Relaxed crystal structures

ErTi2Pt9 (P4/mmm), relaxed in r2SCAN:
{"group": "P4/mmm", "cell": {"a": 3.971, "c": 11.907}, "sites": [["Er", "1a", 0, 0, 0], ["Ti", "2g", 0, 0, 0.3346], ["Pt", "1c", 0.5, 0.5, 0], ["Pt", "2e", 0, 0.5, 0.5], ["Pt", "2h", 0.5, 0.5, 0.3391], ["Pt", "4i", 0, 0.5, 0.1791]]}

HfTiPt6 (P63/mmc), relaxed in r2SCAN:
{"group": "P6_3/mmc", "cell": {"a": 5.613, "c": 9.131}, "sites": [["Ti", "2a", 0, 0, 0], ["Hf", "2c", "1/3", "2/3", 0.25], ["Pt", "6g", 0.5, 0, 0], ["Pt", "6h", 0.8332, 0.6664, 0.25]]}

LaTiPt6 (P4/mmm), relaxed in r2SCAN:
{"group": "P4/mmm", "cell": {"a": 4.072, "c": 8.139}, "sites": [["La", "1a", 0, 0, 0], ["Ti", "1b", 0, 0, 0.5], ["Pt", "1c", 0.5, 0.5, 0], ["Pt", "1d", 0.5, 0.5, 0.5], ["Pt", "4i", 0, 0.5, 0.2749]]}

TiPt6Sn (Fm-3m), relaxed in r2SCAN:
{"group": "Fm-3m", "cell": {"a": 7.949}, "sites": [["Ti", "4a", 0, 0, 0], ["Sn", "4b", 0.5, 0.5, 0.5], ["Pt", "24d", 0, 0.25, 0.25]]}

TiPt6Sn (P4/mmm), no spin, relaxed in r2SCAN:
{"group": "P4/mmm", "cell": {"a": 5.643, "c": 3.943}, "sites": [["Ti", "1a", 0, 0, 0], ["Sn", "1c", 0.5, 0.5, 0], ["Pt", "2f", 0, 0.5, 0], ["Pt", "4k", 0.2406, 0.2406, 0.5]]}

TiPt6Sn (P4/mmm), relaxed in PBEsol:
{"group": "P4/mmm", "cell": {"a": 5.613, "c": 3.924}, "sites": [["Ti", "1a", 0, 0, 0], ["Sn", "1c", 0.5, 0.5, 0], ["Pt", "2f", 0, 0.5, 0], ["Pt", "4k", 0.2407, 0.2407, 0.5]]}

TiPt6Sn (I4/mmm), relaxed in r2SCAN:
{"group": "I4/mmm", "cell": {"a": 5.635, "c": 15.815}, "sites": [["Ti", "4e", 0, 0, 0.1218], ["Sn", "4e", 0, 0, 0.3746], ["Pt", "8g", 0, 0.5, 0.1254], ["Pt", "8h", 0.2407, 0.2407, 0], ["Pt", "8f", 0.25, 0.25, 0.25]]}

Ti2Pt9Sn (P4/mmm), relaxed in PBEsol:
{"group": "P4/mmm", "cell": {"a": 3.931, "c": 11.839}, "sites": [["Sn", "1a", 0, 0, 0], ["Ti", "2g", 0, 0, 0.3356], ["Pt", "1c", 0.5, 0.5, 0], ["Pt", "2e", 0, 0.5, 0.5], ["Pt", "2h", 0.5, 0.5, 0.3373], ["Pt", "4i", 0, 0.5, 0.1771]]}

Ti2Pt9Sn (P-3m1), relaxed in r2SCAN:
{"group": "P-3m1", "cell": {"a": 5.6, "c": 6.849}, "sites": [["Sn", "1a", 0, 0, 0], ["Ti", "2d", "1/3", "2/3", 0.3425], ["Pt", "3e", 0.5, 0, 0], ["Pt", "6i", 0.8301, 0.1699, 0.3396]]}

Ti2Pt15Sn3 (R-3m), relaxed in r2SCAN:
{"group": "R-3m", "cell": {"a": 5.637, "c": 34.497}, "sites": [["Sn", "3a", 0, 0, 0], ["Sn", "6c", 0, 0, 0.1999], ["Ti", "6c", 0, 0, 0.4006], ["Pt", "9e", 0.5, 0, 0], ["Pt", "18h", 0.4969, 0.5031, 0.2018], ["Pt", "18h", 0.4997, 0.5003, 0.3994]]}
